Computed properties of Ni10Si2Se3S (Amm2)

Ni10Si2Se3S was derived from Ni5SiSe2 (I4/mmm; itself a constructed crystal) by replacing 25% of the Se by S in an ordered pattern.

Structure relaxed by r2SCAN+D3(BJ) in the program VASP. Relaxed separately: rev-vdW-DF2 (VASP).

Computing times, on virtual CPUs of a shared Intel Xeon server
Method | k-points | One run
r2SCAN+D3(BJ) (VASP) | 6×6×6 | 3 min on 12 CPUs
rev-vdW-DF2 (VASP) | 6×6×6 | 2.5 min on 6 CPUs
One run is the wall time to compute the 16-atom cell from scratch, at fixed geometry with those k-points, plus any analysis of its bands, orbitals and charges, which differs between methods.

The properties listed below are for a state with no moment on Ni. The formation energy's elemental references include the S8 molecule. The density of states is a broadened average over interpolated bands, and can be 20% or more from the value at the Fermi level itself.

The crystal is orthorhombic (Amm2). Its primitive cell in POSCAR format:
Ni10Si2Se3S
1.0
-3.521 3.521 0
-3.5212 -3.5212 0
-1.7606 -1.7606 8.733
Si Ni S Se
2 10 1 3
Direct
0 0.4995 0.0011
0.5 0.9995 0.0011
0 0.9998 0.0004
0.5 0.4991 0.0018
0.7508 0.1523 0.1937
0.2492 0.654 0.1937
0.7499 0.3454 0.8094
0.2501 0.8452 0.8094
0.7508 0.654 0.1937
0.2492 0.1523 0.1937
0.7499 0.8452 0.8094
0.2501 0.3454 0.8094
0 0.8286 0.3428
0.5 0.3173 0.3654
0.5 0.6812 0.6375
0 0.1812 0.6375

Method | Formation energy (eV/atom) | Volume per atom (Å³) | Density of states within 0.4 eV of E_F (states/eV per atom)
r2SCAN+D3(BJ) | −0.454 | 13.53 | 0.54
rev-vdW-DF2 | −0.429 | 13.85 | 0.58

It has no band gap in r2SCAN+D3(BJ), and the states at the Fermi level are mainly Ni d.